Relaxed point defects in AlIn2P3 (Imm2)

Each is one defect in a periodic cell, named by the atoms that it adds and removes. Nearby atoms may have rearranged, and its site needn't be the most stable one. Unless it was free, the lattice is the bulk crystal's, which may come from another functional.

One P vacancy (Al8In16P23, charge +3), relaxed in r2SCAN+rVV10:
47
Lattice="8.112 0 -5.7416 -8.112 0 -5.7416 0 12.1764 0" pbc="T T T"
In -0.004 8.113 -11.463
P -0.002 10.257 -10.064
P 0 6.098 -9.858
Al -2.057 6.109 -8.625
Al 2.056 6.11 -8.625
In -2.074 10.137 -8.608
In 2.07 10.136 -8.609
In -2.41 2.014 -8.315
In 2.402 2.013 -8.315
P -2.015 8.008 -7.253
P 2.007 8.009 -7.252
P -2.012 4.203 -7.232
P 2.011 4.205 -7.232
P -6.058 0.006 -7.048
P 6.058 0.006 -7.047
P -2.028 12.12 -6.999
P 2.029 12.117 -6.997
In -4.051 8.083 -5.771
In 4.04 8.083 -5.769
In -0.001 4.12 -5.698
In -4.058 4.153 -5.699
In 4.056 4.154 -5.701
In -0.005 8.085 -5.728
Al -4.068 12.121 -5.705
Al 4.069 12.121 -5.702
Al 0 12.162 -5.722
P -4.07 1.934 -4.433
P -0.003 1.935 -4.428
P 4.064 1.937 -4.432
P -4.053 10.21 -4.384
P -0.006 10.24 -4.386
P 4.05 10.21 -4.382
P -4.051 6.126 -4.147
P 0 6.101 -4.134
P 4.05 6.125 -4.148
In -2 1.982 -2.913
In 1.992 1.984 -2.913
Al -2.031 6.118 -2.882
Al 2.03 6.116 -2.883
In -2.031 10.131 -2.891
In 2.023 10.131 -2.895
P -2.09 4.139 -1.558
P 2.089 4.138 -1.556
P -2.024 8.017 -1.493
P 2.015 8.018 -1.495
In -0.002 4.527 -0.296
Al 0.001 11.758 -0.31

One P vacancy (Al8In16P23, charge -3), relaxed in r2SCAN+rVV10:
47
Lattice="8.112 0 -5.7416 -8.112 0 -5.7416 0 12.1764 0" pbc="T T T"
In -0.008 8.104 -11.442
In -0.011 3.667 -11.253
Al 0.016 0.497 -10.911
P 0.007 10.33 -10.138
P -0.006 6.039 -9.959
In 1.755 1.729 -9.051
In -1.744 1.755 -9.055
Al -2.003 6.008 -8.651
Al 1.994 6.003 -8.648
In -1.99 10.168 -8.581
In 1.99 10.157 -8.576
P -1.983 3.982 -7.438
P 1.972 3.968 -7.444
P -2.042 7.957 -7.266
P 2.03 7.952 -7.261
P -2.028 12.173 -7.017
P 2.027 12.167 -7.016
P -6.164 0.131 -6.858
P 6.168 0.137 -6.853
In -4.005 4.041 -5.856
In 3.988 4.038 -5.859
In -0.006 4.039 -5.837
Al -0.004 0.002 -5.734
Al -4.028 0.05 -5.73
Al 4.029 0.054 -5.728
In -4.06 8.118 -5.712
In -0.009 8.082 -5.731
In 4.053 8.117 -5.718
P -0.002 1.936 -4.363
P -4 1.961 -4.374
P 3.997 1.964 -4.371
P -4.042 10.288 -4.332
P 0.001 10.254 -4.346
P 4.041 10.287 -4.338
P -4.045 6.063 -4.197
P -0.002 6.055 -4.188
P 4.041 6.062 -4.203
Al -2.04 6.102 -2.875
Al 2.038 6.104 -2.876
In -2.029 2.064 -2.814
In 2.027 2.064 -2.816
In -2.005 10.326 -2.764
In 2.008 10.316 -2.766
P -1.988 4.228 -1.482
P 1.978 4.23 -1.483
P -2.027 8.073 -1.529
P 2.02 8.07 -1.522

One P vacancy (Al8In16P23, charge +1), relaxed in r2SCAN+rVV10:
47
Lattice="8.112 0 -5.7416 -8.112 0 -5.7416 0 12.1764 0" pbc="T T T"
In -0.002 4.031 -11.344
P 0 10.208 -10.09
P -0.001 6.08 -9.837
In -1.704 2.072 -8.736
In 1.698 2.073 -8.733
Al -2.053 6.1 -8.587
Al 2.053 6.104 -8.592
In -2.072 10.211 -8.604
In 2.07 10.212 -8.604
P -2.003 4.153 -7.264
P 1.999 4.165 -7.265
P -2.039 8.047 -7.26
P 2.035 8.047 -7.262
P -1.985 0.081 -7.081
P 1.984 0.073 -7.072
P -6.064 0.022 -7.037
P 6.059 0.014 -7.041
Al 4.024 0.041 -5.751
Al -4.025 0.051 -5.753
Al -0.003 0.009 -5.739
In -4.034 4.06 -5.744
In -0.002 4.133 -5.714
In 4.03 4.054 -5.748
In -4.036 8.069 -5.705
In -0.003 8.093 -5.749
In 4.025 8.064 -5.698
P -4.184 1.938 -4.353
P -0.002 1.949 -4.391
P 4.184 1.93 -4.354
P -4.037 10.271 -4.414
P -0.006 10.251 -4.386
P 4.032 10.265 -4.409
P -4.024 6.058 -4.133
P 0 6.115 -4.126
P 4.023 6.051 -4.128
In -2.067 2.021 -2.895
In 2.065 2.022 -2.898
In -2.034 10.146 -2.878
In 2.023 10.149 -2.878
Al -2.003 6.081 -2.821
Al 2.001 6.075 -2.822
P -2.001 4.121 -1.452
P -2.051 8.018 -1.477
P 2.042 8.017 -1.483
P 2.003 4.118 -1.449
Al -0.004 11.843 -0.231
In -0.003 8.034 -0.003

One P vacancy (Al8In16P23, charge -1), relaxed in r2SCAN+rVV10:
47
Lattice="8.112 0 -5.7416 -8.112 0 -5.7416 0 12.1764 0" pbc="T T T"
Al 0.317 0.045 -11.223
In -0.347 3.916 -11.129
P 0.087 10.17 -10.1
P -0.078 6.143 -9.854
In 1.694 1.569 -9.093
In -1.794 2.339 -8.981
Al 1.963 6.01 -8.605
Al -2.105 6.133 -8.584
In 2.114 10.121 -8.578
In -1.97 10.25 -8.615
P 1.874 3.917 -7.501
P -1.861 0.216 -7.227
P -2.107 4.217 -7.229
P 2.037 7.948 -7.234
P -2.061 8.086 -7.25
P -5.963 12.171 -7.023
P 2.108 12.155 -7.039
P 6.291 0.102 -6.834
In 3.871 4.012 -5.897
Al 0.068 0.036 -5.787
Al -3.871 0.085 -5.837
In -0.019 4.079 -5.796
Al 4.125 0.038 -5.726
In -4.138 4.063 -5.717
In 4.04 8.029 -5.679
In -4.052 8.137 -5.681
In -0.014 8.089 -5.733
P -4.039 1.906 -4.368
P 0.007 1.942 -4.38
P 4.036 1.965 -4.372
P 4.097 10.243 -4.399
P -3.944 10.341 -4.377
P 0.008 10.279 -4.394
P -0.012 6.07 -4.154
P 3.955 5.976 -4.144
P -4.098 6.097 -4.145
Al -2.057 6.101 -2.88
In 2.056 10.185 -2.89
In -2.017 2.013 -2.825
In 2.017 2.041 -2.817
Al 1.955 6.011 -2.766
In -1.952 10.274 -2.761
P -2.096 4.191 -1.509
P -2.051 8.037 -1.508
P 2.045 8.021 -1.51
P 1.794 4.093 -1.301
In -0.004 8.051 -0.023

One P vacancy (Al8In16P23, charge +2, atomic moments summing to 0.4 μB), relaxed in r2SCAN+rVV10:
47
Lattice="8.112 0 -5.7416 -8.112 0 -5.7416 0 12.1764 0" pbc="T T T"
P 0 10.229 -10.079
P 0 6.104 -9.847
Al -2.056 6.104 -8.609
Al 2.056 6.105 -8.611
In -2.068 10.163 -8.609
In 2.066 10.161 -8.609
In -2.077 2.02 -8.521
In 2.071 2.017 -8.517
P -2.03 8.022 -7.255
P 2.021 8.021 -7.255
P -2.003 4.182 -7.247
P 2.002 4.187 -7.248
P -6.067 0.016 -7.034
P 6.064 0.012 -7.036
P -2.007 12.163 -7.029
P 2.007 12.156 -7.022
In -4.041 4.106 -5.725
In -0.001 4.123 -5.703
In 4.039 4.102 -5.727
In -4.045 8.081 -5.734
In -0.005 8.088 -5.74
In 4.032 8.077 -5.73
Al -4.049 12.172 -5.734
Al -0.002 12.163 -5.724
Al 4.049 12.166 -5.731
P -4.105 1.935 -4.402
P -0.001 1.936 -4.41
P 4.101 1.931 -4.402
P -4.043 10.245 -4.394
P -0.007 10.239 -4.379
P 4.039 10.241 -4.39
P -4.039 6.091 -4.144
P 0 6.109 -4.132
P 4.038 6.086 -4.142
In -2.032 1.993 -2.9
In 2.027 1.995 -2.9
Al -2.018 6.106 -2.858
Al 2.017 6.103 -2.858
In -2.03 10.145 -2.875
In 2.018 10.147 -2.877
P -2.063 4.133 -1.524
P 2.063 4.133 -1.52
P -2.042 8.02 -1.486
P 2.032 8.02 -1.49
Al -0.001 11.859 -0.219
In -0.002 4.332 -0.128
In -0.004 8.082 -0.003

One P vacancy (Al8In16P23, charge -2, atomic moments summing to 0.5 μB), relaxed in r2SCAN+rVV10:
47
Lattice="8.112 0 -5.7416 -8.112 0 -5.7416 0 12.1764 0" pbc="T T T"
In -0.008 8.056 -11.468
Al 0.299 0.158 -11.239
In -0.218 3.749 -11.21
P 0.066 10.238 -10.127
P -0.063 6.066 -9.907
In 1.56 1.594 -9.079
In -1.679 2.212 -8.892
Al 1.951 6.01 -8.616
Al -2.074 6.094 -8.61
In 2.065 10.139 -8.561
In -1.974 10.244 -8.599
P 1.888 3.933 -7.48
P -2.06 8.055 -7.266
P -2.103 4.197 -7.232
P 2.021 7.949 -7.239
P -1.935 0.127 -7.104
P -5.974 0.012 -7.037
P 2.079 12.167 -7.016
P 6.265 0.127 -6.845
In 3.912 4.01 -5.892
Al 0.042 0.02 -5.752
Al -3.929 0.06 -5.769
In -0.022 4.079 -5.799
Al 4.108 0.057 -5.72
In -4.131 4.061 -5.73
In -4.056 8.132 -5.691
In -0.025 8.087 -5.733
In 4.052 8.055 -5.713
P 0.004 1.943 -4.367
P 4.107 1.971 -4.356
P 0.007 10.264 -4.37
P 4.1 10.251 -4.401
P -4.115 1.916 -4.342
P -3.987 10.313 -4.34
P 3.988 6.014 -4.181
P -0.011 6.076 -4.16
P -4.097 6.1 -4.146
Al -2.057 6.105 -2.881
In 2.065 10.196 -2.879
In -2.051 2.041 -2.844
In 2.06 2.06 -2.847
Al 1.997 6.052 -2.821
In -1.965 10.295 -2.756
P -2.067 4.209 -1.513
P 2.034 8.034 -1.509
P -2.032 8.052 -1.519
P 1.871 4.154 -1.402

One P vacancy (Al8In16P23, charge -4, atomic moments summing to 0.5 μB), relaxed in r2SCAN+rVV10:
47
Lattice="8.112 0 -5.7416 -8.112 0 -5.7416 0 12.1764 0" pbc="T T T"
In -0.011 8.091 -11.397
In -0.011 3.536 -11.239
Al 0.016 0.497 -11.083
P 0.009 10.365 -10.171
P -0.01 5.987 -9.955
In -1.6 1.843 -9.028
In 1.597 1.818 -9.033
Al -1.989 6.023 -8.615
Al 1.979 6.019 -8.618
In -1.978 10.215 -8.592
In 1.982 10.205 -8.587
P -2.019 4.037 -7.357
P 2.006 4.022 -7.367
P -2.032 7.996 -7.271
P 2.022 7.988 -7.266
P -2.02 0.027 -7.009
P 2.026 0.023 -7.012
P -6.121 0.083 -6.929
P 6.134 0.085 -6.915
In -4.037 4.039 -5.81
In 4.021 4.046 -5.812
In -0.004 4.054 -5.818
Al 0.002 0.005 -5.732
Al -4.029 0.052 -5.737
Al 4.033 0.059 -5.735
In -4.068 8.096 -5.731
In -0.008 8.086 -5.725
In 4.061 8.099 -5.733
P -0.005 1.938 -4.356
P -4.065 10.269 -4.368
P 4.064 10.271 -4.368
P -4.082 1.944 -4.349
P 4.075 1.955 -4.349
P 0.004 10.249 -4.348
P -4.063 6.074 -4.169
P -0.002 6.065 -4.172
P 4.06 6.077 -4.17
Al -2.043 6.08 -2.862
Al 2.039 6.084 -2.861
In -2.068 2.044 -2.843
In 2.06 2.05 -2.848
In -2.035 10.286 -2.802
In 2.038 10.277 -2.8
P -1.98 4.199 -1.484
P 1.969 4.203 -1.484
P 2.006 8.049 -1.521
P -2.015 8.051 -1.53

One Al vacancy (Al7In16P24, charge -3), relaxed in r2SCAN+rVV10:
47
Lattice="8.112 0 -5.7416 -8.112 0 -5.7416 0 12.1764 0" pbc="T T T"
In -0.002 3.973 -11.38
In -0.001 8.201 -11.379
P -0.007 1.714 -10.271
P 0.003 10.46 -10.271
P 0.003 6.087 -9.901
In -1.924 1.987 -8.685
In 1.912 1.985 -8.689
In -1.915 10.188 -8.687
In 1.919 10.188 -8.686
Al -2.007 6.087 -8.591
Al 2.013 6.088 -8.59
P -2.035 4.148 -7.248
P 2.033 4.145 -7.25
P -2.033 8.028 -7.249
P 2.036 8.028 -7.248
P 2.003 -0.001 -7.04
P -1.994 12.175 -7.039
P 6.136 0.002 -6.927
P -6.123 12.171 -6.933
Al 4.076 0 -5.83
Al -4.067 12.173 -5.831
In -0.001 4.048 -5.718
In -4.077 4.062 -5.735
In 4.076 4.065 -5.738
In -4.076 8.109 -5.737
In 0 8.125 -5.72
In 4.078 8.109 -5.737
Al 0.005 12.174 -5.734
P -4.073 1.907 -4.394
P 4.068 1.912 -4.394
P -4.068 10.263 -4.393
P 4.074 10.264 -4.395
P -0.004 1.908 -4.331
P 0.004 10.264 -4.33
P 0.003 6.087 -4.155
P -4.056 6.087 -4.145
P 4.06 6.086 -4.144
In -2.082 1.904 -2.804
In 2.073 1.902 -2.805
Al -2.022 6.088 -2.842
Al 2.027 6.086 -2.839
In -2.075 10.273 -2.804
In 2.081 10.267 -2.806
P -1.998 4.148 -1.511
P 1.999 4.145 -1.509
P -1.996 8.028 -1.512
P 1.999 8.026 -1.509

One Al vacancy (Al7In16P24, charge -2, atomic moments summing to 0.5 μB), relaxed in r2SCAN+rVV10:
47
Lattice="8.112 0 -5.7416 -8.112 0 -5.7416 0 12.1764 0" pbc="T T T"
In 0 4.034 -11.418
In -0.003 8.143 -11.41
P 0.004 1.78 -10.311
P 0.007 10.398 -10.307
P 0.005 6.085 -9.89
In -1.94 1.97 -8.713
In 1.936 1.973 -8.706
In -1.931 10.193 -8.709
In 1.933 10.189 -8.703
Al -2.014 6.083 -8.596
Al 2.023 6.084 -8.592
P -2.021 4.13 -7.269
P 2.025 4.131 -7.265
P -2.023 8.035 -7.266
P 2.027 8.035 -7.26
P -1.984 12.171 -7.061
P 1.986 12.172 -7.058
P -6.079 0.002 -6.905
P 6.099 0.005 -6.894
Al 4.027 0.003 -5.8
Al -4.017 12.172 -5.784
In -0.001 4.049 -5.721
In -4.055 4.059 -5.738
In 4.057 4.064 -5.735
In -4.056 8.113 -5.737
In -0.001 8.123 -5.72
In 4.057 8.116 -5.73
Al 0.002 12.175 -5.731
P -4.042 1.908 -4.374
P 4.035 1.91 -4.376
P -4.038 10.261 -4.371
P 4.042 10.273 -4.37
P -0.006 1.906 -4.326
P -0.001 10.268 -4.325
P -4.052 6.086 -4.156
P 0.002 6.086 -4.157
P 4.058 6.088 -4.153
Al -2.03 6.09 -2.853
Al 2.033 6.089 -2.855
In -2.054 1.927 -2.777
In 2.041 1.935 -2.783
In 2.041 10.24 -2.78
In -2.049 10.253 -2.773
P -2.013 4.161 -1.503
P 2.015 4.164 -1.503
P -2.014 8.017 -1.502
P 2.011 8.013 -1.5

One In vacancy (Al8In15P24, charge -3), relaxed in r2SCAN+rVV10:
47
Lattice="8.112 0 -5.7416 -8.112 0 -5.7416 0 12.1764 0" pbc="T T T"
Al 0.003 0.091 -11.394
In -0.005 7.942 -11.403
P 0.002 2.13 -10.28
P 0.002 10.228 -10.169
P -0.004 5.907 -9.961
In -1.927 2.019 -8.697
In 1.927 2.017 -8.696
Al -1.936 6.079 -8.645
Al 1.932 6.076 -8.649
In -2.003 10.179 -8.606
In 2.004 10.18 -8.606
P 2.053 4.156 -7.251
P -2.051 4.157 -7.25
P -2.05 8.013 -7.245
P 2.044 8.011 -7.248
P -6.092 0.034 -7.024
P -2.025 0.019 -7.03
P 2.031 0.018 -7.029
P 6.099 0.036 -7.026
In -4.196 4.094 -5.836
In 0.001 4.082 -5.751
In 4.195 4.098 -5.836
Al -4.06 0.03 -5.736
Al 0.003 0.014 -5.734
Al 4.068 0.031 -5.736
In -4.087 8.063 -5.72
In -0.002 8.071 -5.736
In 4.078 8.066 -5.723
P 0 1.925 -4.365
P -4.055 1.952 -4.38
P 4.056 1.953 -4.382
P -4.057 10.257 -4.38
P 0.001 10.25 -4.375
P 4.059 10.259 -4.38
P -4.085 6.062 -4.146
P 0 6.085 -4.147
P 4.086 6.068 -4.148
In -2.04 2.148 -2.814
In 2.04 2.141 -2.818
Al -2.051 5.983 -2.835
Al 2.052 5.982 -2.837
In -2.032 10.185 -2.829
In 2.033 10.182 -2.828
P -2.01 7.989 -1.525
P 2.004 7.987 -1.523
P -1.754 4.19 -1.376
P 1.76 4.183 -1.383

One In vacancy (Al8In15P24, charge -2, atomic moments summing to 0.5 μB), loosely relaxed in r2SCAN+rVV10:
47
Lattice="8.112 0 -5.7416 -8.112 0 -5.7416 0 12.1764 0" pbc="T T T"
Al 0.015 0.089 -11.415
P 0.011 2.094 -10.259
P 0.004 10.233 -10.165
P -0.012 6.174 -9.84
In -1.926 1.987 -8.702
In 1.951 1.98 -8.7
Al -2.071 6.024 -8.619
Al 2.055 6.017 -8.62
In -2.009 10.181 -8.61
In 2.015 10.179 -8.61
P -2.055 4.11 -7.253
P -2.034 7.99 -7.272
P 2.015 7.989 -7.275
P 2.036 4.108 -7.246
P -6.077 0.033 -7.014
P -2.017 0.009 -7.024
P 2.044 0.005 -7.021
P 6.105 0.044 -7.02
In -4.182 4.064 -5.836
In 4.169 4.07 -5.834
Al -4.044 0.032 -5.728
Al 0.011 0.023 -5.73
Al 4.075 0.034 -5.729
In -0.015 4.076 -5.747
In -4.087 8.068 -5.736
In -0.008 8.051 -5.724
In 4.06 8.061 -5.738
P -4.025 1.951 -4.363
P 4.051 1.951 -4.367
P 0.007 10.245 -4.393
P 4.067 10.248 -4.395
P -4.057 10.25 -4.391
P 0 1.935 -4.35
P 4.028 6.05 -4.177
P -4.044 6.053 -4.18
P -0.013 6.064 -4.132
In -2.026 10.215 -2.852
In 2.036 2.142 -2.795
In -2.013 2.165 -2.775
Al -2.05 5.976 -2.822
Al 2.032 5.97 -2.825
In 2.038 10.207 -2.85
P -2.054 8.004 -1.567
P 2.026 8.001 -1.558
P 1.788 4.197 -1.356
P -1.794 4.22 -1.332
In -0.017 8.053 -0.06

One interstitial P atom (Al8In16P25, charge +1), relaxed in r2SCAN+rVV10:
49
Lattice="8.112 0 -5.7416 -8.112 0 -5.7416 0 12.1764 0" pbc="T T T"
P 0.069 10.237 -10.404
P -0.009 1.933 -10.209
P 0.021 6.11 -9.936
P 2.065 11.041 -9.883
In 2.019 1.889 -8.688
Al 2.031 6.076 -8.653
In -1.957 2.113 -8.627
Al -1.978 6.09 -8.628
In -1.873 10.23 -8.619
In 2.009 10.173 -7.62
P 2.027 4.118 -7.325
P -1.962 8.043 -7.312
P -1.998 4.211 -7.235
P -6.086 0.057 -7.126
P -1.935 0.086 -7.094
P 5.989 0.076 -7.096
P 2.03 7.823 -7.024
P 2.014 0.278 -6.66
Al -4.005 0.062 -5.919
In -4.064 7.973 -5.909
In -4.061 4.093 -5.768
In 0.032 4.113 -5.765
In 4.016 4.115 -5.759
Al -0.091 0.106 -5.598
Al 4.135 0.099 -5.612
In -0.093 8.041 -5.619
In 4.151 8.048 -5.626
P -4.08 10.215 -4.699
P -4.056 1.925 -4.456
P -0.083 10.269 -4.374
P 4.154 10.271 -4.372
P -0.063 2.039 -4.315
P 4.109 2.029 -4.326
P -4.067 6.105 -4.193
P -0.031 6.045 -4.11
P 4.088 6.052 -4.113
In -2.108 2.119 -2.871
In 2.024 2.066 -2.914
Al -2.07 6.095 -2.878
Al 2.029 6.081 -2.907
In -2.178 10.229 -2.894
In 2.034 10.234 -2.931
P 2.024 8.038 -1.641
P -2.081 8.055 -1.568
P -2.063 4.22 -1.484
P 2.032 4.19 -1.528
Al -0.056 0.064 -0.177
In 0.012 8.002 -0.148
In 0.009 4.104 -0.031

One interstitial P atom (Al8In16P25, charge +3), loosely relaxed in r2SCAN+rVV10:
49
Lattice="8.112 0 -5.7416 -8.112 0 -5.7416 0 12.1764 0" pbc="T T T"
P 0.012 2.038 -10.094
P 0.005 10.295 -10.077
P 0.009 6.041 -9.878
In -2.128 1.865 -8.638
In 2.144 1.859 -8.638
P -0.002 4.155 -8.554
Al -2.134 6.197 -8.61
Al 2.147 6.193 -8.611
In -2.045 10.179 -8.614
In 2.053 10.185 -8.614
P -1.931 4.168 -7.303
P 1.942 4.162 -7.307
P -2.02 8.056 -7.235
P 2.028 8.059 -7.243
P 6.097 0.005 -6.984
P -2.022 12.146 -7.007
P 2.042 12.147 -6.998
P -6.08 12.175 -6.99
Al 0.008 12.171 -5.75
Al -8.102 0.01 -5.734
In -4.128 4.108 -5.654
In 4.127 4.114 -5.662
In 0.006 8.128 -5.74
In -4.038 8.162 -5.726
In 4.049 8.162 -5.739
Al -4.047 12.156 -5.749
Al 4.066 12.156 -5.741
In 0.009 4.105 -5.477
P -3.985 1.921 -4.421
P 4.003 1.932 -4.426
P -4.03 10.275 -4.352
P 0.006 10.261 -4.381
P 4.039 10.267 -4.351
P 0.005 1.887 -4.346
P -3.994 6.143 -4.176
P 4.012 6.148 -4.18
P 0.009 6.179 -4.1
Al -2.017 6.139 -2.851
Al 2.036 6.137 -2.85
In -2 10.208 -2.857
In 2.009 10.191 -2.855
In 2.033 1.946 -2.849
In -2.02 1.956 -2.842
P -2.089 4.165 -1.581
P 2.102 4.156 -1.588
P -2.042 8.046 -1.496
P 2.058 8.036 -1.483
In 0.01 4.097 -0.201
In 0.002 8.262 -0.072

One interstitial P atom (Al8In16P25, charge -1), loosely relaxed in r2SCAN+rVV10:
49
Lattice="8.112 0 -5.7416 -8.112 0 -5.7416 0 12.1764 0" pbc="T T T"
In 0.035 4.116 -11.405
In 0.009 8.142 -11.41
P 0.05 1.935 -10.12
P 0.037 10.316 -10.115
P 0.079 6.132 -9.866
In -2.01 1.998 -8.671
Al -1.999 6.125 -8.662
In -2.019 10.239 -8.659
In 2.051 2.079 -8.569
Al 2.099 6.14 -8.581
In 2.039 10.185 -8.562
P -1.973 4.169 -7.357
P -1.995 8.069 -7.34
P 1.955 4.213 -7.158
P -6.099 0.037 -7.051
P 1.934 8.054 -7.146
P -2.06 0.036 -7.048
P 2.012 0.044 -7
P 6.052 0.04 -6.997
In -4.062 3.934 -6.017
In -4.094 8.316 -6.011
Al -0.047 0.041 -5.76
Al -4.081 0.039 -5.739
Al 4.031 0.041 -5.719
In -0.067 4.118 -5.672
In 4.036 4.131 -5.72
In -0.087 8.139 -5.659
In 4.025 8.125 -5.724
P -4.073 1.913 -4.406
P -0.088 1.942 -4.378
P 4.03 1.967 -4.376
P -4.089 10.342 -4.406
P -0.101 10.319 -4.376
P 4.03 10.288 -4.376
P -0.122 6.123 -4.121
P 4.033 6.129 -4.127
P -4.073 5.011 -3.824
P -4.073 7.231 -3.821
In 1.965 2.012 -2.918
Al 1.957 6.129 -2.915
In 1.96 10.248 -2.927
In -2.09 2.073 -2.823
Al -2.137 6.117 -2.835
In -2.103 10.184 -2.825
P 1.944 4.18 -1.599
P 1.924 8.083 -1.603
P -1.986 4.202 -1.405
P -2.003 8.046 -1.418
Al 0.004 0.037 -0.019

One interstitial P atom (Al8In16P25, charge -3), loosely relaxed in r2SCAN+rVV10:
49
Lattice="8.112 0 -5.7416 -8.112 0 -5.7416 0 12.1764 0" pbc="T T T"
In 0.032 4.131 -11.448
In 0.065 8.205 -11.34
P 0.076 1.966 -10.146
P 0.247 10.339 -9.996
P 0.1 6.112 -9.871
In -1.979 2.035 -8.701
Al -1.98 6.115 -8.672
In -1.942 10.261 -8.712
Al 2.11 6.143 -8.561
In 2.029 2.062 -8.542
In 2.524 10.155 -8.331
P -1.932 8.065 -7.401
P -2.006 4.179 -7.349
P 1.956 4.209 -7.154
P -6.131 0.076 -7.115
P -2.023 0.077 -7.114
P 6.086 4.208 -7.141
P 1.877 7.986 -7.085
P 6.171 8.009 -7.094
P 1.954 0.095 -6.93
P 6.099 0.068 -6.943
In -4.078 8.293 -6.186
In -4.077 3.877 -5.975
Al -4.072 0.06 -5.911
In 4.025 8.117 -5.755
Al -8.066 0.008 -5.72
Al -0.092 0.027 -5.722
Al 4.027 0.005 -5.747
In -0.084 4.128 -5.696
In 4.02 4.116 -5.692
In -0.136 8.182 -5.598
P -4.086 10.318 -4.735
P -4.08 1.838 -4.398
P 4.03 1.946 -4.373
P -0.139 1.972 -4.382
P 4.03 10.271 -4.366
P -0.272 10.336 -4.278
P -0.149 6.106 -4.113
P 4.035 6.124 -4.111
P -4.058 7.259 -3.896
P -4.084 5.035 -3.811
In 1.928 2.033 -2.96
In 1.904 10.253 -2.962
Al 1.939 6.119 -2.925
In -2.099 2.064 -2.78
Al -2.155 6.145 -2.811
In -2.507 10.164 -2.662
P 1.961 4.175 -1.61
P 1.878 8.063 -1.644

One interstitial P atom (Al8In16P25, charge +2, atomic moments summing to 0.5 μB), loosely relaxed in r2SCAN+rVV10:
49
Lattice="8.112 0 -5.7416 -8.112 0 -5.7416 0 12.1764 0" pbc="T T T"
P 0.1 10.232 -10.295
P -0.01 1.946 -10.184
P 0.007 6.107 -9.92
In 2.019 1.997 -8.671
Al 2.031 6.051 -8.669
In -1.993 2.098 -8.638
Al -1.997 6.092 -8.617
In -1.953 10.224 -8.579
In 2.014 10.1 -7.833
P 2.026 4.145 -7.285
P -1.982 8.043 -7.286
P -2.007 4.196 -7.244
P -6.084 0.032 -7.087
P -1.935 0.078 -7.082
P 5.996 0.079 -7.08
P 2.032 7.813 -7.066
P 2.024 0.188 -6.812
Al -3.97 0.085 -5.888
In -4.082 7.992 -5.868
In -4.052 4.106 -5.764
In 0.012 4.109 -5.755
In 4.037 4.105 -5.752
Al -0.05 0.073 -5.636
Al 4.105 0.069 -5.642
In -0.079 8.041 -5.633
In 4.139 8.042 -5.636
P -4.125 10.226 -4.573
P -4.056 1.94 -4.434
P -0.066 10.263 -4.382
P 4.13 10.261 -4.381
P -6.062 11.269 -4.36
P -0.023 2.003 -4.344
P 4.071 1.995 -4.343
P -4.056 6.106 -4.176
P -0.023 6.047 -4.115
P 4.082 6.049 -4.118
In -2.071 2.102 -2.891
In 2.022 2.082 -2.882
Al -2.053 6.099 -2.871
Al 2.03 6.075 -2.903
In 2.031 10.212 -2.916
In -2.101 10.228 -2.842
P 2.029 8.032 -1.623
P -2.054 4.203 -1.498
P 2.03 4.196 -1.507
P -2.062 8.052 -1.541
Al -0.081 0.084 -0.141
In 0.032 8.003 -0.117
In -0.005 4.112 -0.026

One interstitial Al atom (Al9In16P24, charge +3), relaxed in r2SCAN+rVV10:
49
Lattice="8.112 0 -5.7416 -8.112 0 -5.7416 0 12.1764 0" pbc="T T T"
In 0.054 8.08 -11.419
P -0.066 10.264 -10.174
P -0.025 1.925 -10.094
P -0.034 6.059 -9.921
In -2.054 1.985 -8.59
In 2.003 2.028 -8.614
Al -2.022 6.048 -8.608
Al 1.946 6.019 -8.615
In -2.043 10.229 -8.597
In 1.87 10.333 -8.609
P -1.96 8.023 -7.325
P 2.079 8.038 -7.302
P -2.007 4.146 -7.237
P 2.033 4.151 -7.239
P 2.028 0.058 -7.003
P 6.087 0.059 -7.003
P -6.07 12.173 -6.982
P -2.038 12.171 -6.981
In -4.057 8.041 -5.966
In -4.058 3.957 -5.82
Al -8.107 0.043 -5.743
Al -4.054 0.011 -5.723
Al 0 0.043 -5.742
Al 4.058 0.016 -5.742
In 0.012 4.044 -5.734
In 8.1 4.041 -5.734
In 4.057 4.059 -5.738
In -0.06 8.085 -5.678
In 4.052 8.073 -5.542
P 0.02 1.928 -4.353
P 4.056 1.924 -4.377
P 0.07 10.265 -4.429
P 4.056 10.282 -4.368
P -4.057 1.909 -4.336
P -4.054 10.121 -4.322
P -4.056 6.122 -4.152
P 0.038 6.063 -4.181
P 4.058 6.024 -4.115
In -2.008 2.03 -2.872
In 2.049 1.984 -2.853
Al -1.943 6.022 -2.875
Al 2.026 6.05 -2.865
Al -4.056 8.166 -2.897
In 2.043 10.227 -2.851
In -1.87 10.334 -2.866
P -2.082 8.041 -1.559
P 1.958 8.023 -1.579
P 2.006 4.145 -1.499
P -2.031 4.154 -1.5

One interstitial In atom (Al8In17P24, charge +3), loosely relaxed in r2SCAN+rVV10:
49
Lattice="8.112 0 -5.7416 -8.112 0 -5.7416 0 12.1764 0" pbc="T T T"
In -0.001 4.056 -11.467
In 0.11 8.096 -11.354
P -0.067 10.291 -10.158
P -0.005 1.941 -10.092
P -0.028 6.058 -9.899
In -2.035 2.005 -8.605
In 2.011 2.041 -8.603
Al 1.933 6 -8.58
Al -2.02 6.063 -8.595
In -2.047 10.242 -8.586
In 1.859 10.379 -8.596
P -1.96 8.04 -7.313
P 2.034 4.142 -7.206
P -2 4.155 -7.243
P 1.972 8.026 -7.228
P -6.079 0.025 -6.995
P -2.029 0.024 -6.994
P 2.031 0.084 -6.98
P 6.084 0.086 -6.979
In -4.059 8.057 -5.969
Al -4.054 0.096 -5.768
In -4.057 3.964 -5.846
Al 4.058 0.032 -5.723
Al -8.101 0.061 -5.739
Al -0.006 0.063 -5.738
In 0.001 4.061 -5.724
In 4.057 4.065 -5.71
In -0.115 8.102 -5.615
In 4.053 8.073 -5.517
P 0 1.945 -4.353
P 4.055 1.934 -4.357
P -4.051 10.255 -4.391
P 0.071 10.293 -4.414
P 4.057 10.292 -4.361
P -4.058 1.945 -4.338
P -4.058 6.046 -4.168
P 0.029 6.064 -4.159
P 4.057 6.03 -4.092
In -2.017 2.043 -2.862
In 2.03 2.003 -2.866
Al 2.022 6.065 -2.854
In -4.057 8.225 -2.876
In -1.857 10.379 -2.852
Al -1.931 6.004 -2.839
In 2.049 10.241 -2.843
P 1.957 8.039 -1.571
P -2.032 4.145 -1.466
P 2.001 4.153 -1.506
P -1.973 8.032 -1.486
